Relaxed crystal structures

LiTlHgSe2 (I-4m2), relaxed in r2SCAN+rVV10:
{"group": "I-4m2", "cell": {"a": 4.232, "c": 13.884}, "sites": [["Tl", "2a", 0, 0, 0], ["Li", "2c", 0, 0.5, 0.25], ["Hg", "2d", 0, 0.5, 0.75], ["Se", "4e", 0, 0, 0.3679]]}

LiTlHgSe2 (P42/mmc), relaxed in r2SCAN+rVV10:
{"group": "P4_2/mmc", "cell": {"a": 4.233, "c": 13.885}, "sites": [["Tl", "2c", 0, 0.5, 0], ["Li", "2e", 0, 0, 0.25], ["Hg", "2f", 0.5, 0.5, 0.25], ["Se", "4i", 0, 0.5, 0.3677]]}

Li3TlHgSe3 (P2221), relaxed in r2SCAN+rVV10:
{"group": "P222_1", "cell": {"a": 9.955, "b": 6.005, "c": 6.011}, "sites": [["Tl", "2d", 0.5, 0.2531, 0.25], ["Hg", "2a", 0.1991, 0, 0], ["Li", "2a", 0.8466, 0, 0], ["Li", "2b", 0.1628, 0.5, 0], ["Li", "2b", 0.8596, 0.5, 0], ["Se", "2c", 0, 0.2507, 0.25], ["Se", "4e", 0.3047, 0.7256, 0.2751]]}

TlCuHgSe2 (I-4m2), relaxed in r2SCAN+rVV10:
{"group": "I-4m2", "cell": {"a": 4.09, "c": 14.175}, "sites": [["Tl", "2a", 0, 0, 0], ["Cu", "2c", 0, 0.5, 0.25], ["Hg", "2d", 0, 0.5, 0.75], ["Se", "4e", 0, 0, 0.3707]]}

LiTlHgSe2 (I-4m2), relaxed in r2SCAN:
{"group": "I-4m2", "cell": {"a": 4.271, "c": 14.041}, "sites": [["Tl", "2a", 0, 0, 0], ["Li", "2c", 0, 0.5, 0.25], ["Hg", "2d", 0, 0.5, 0.75], ["Se", "4e", 0, 0, 0.366]]}
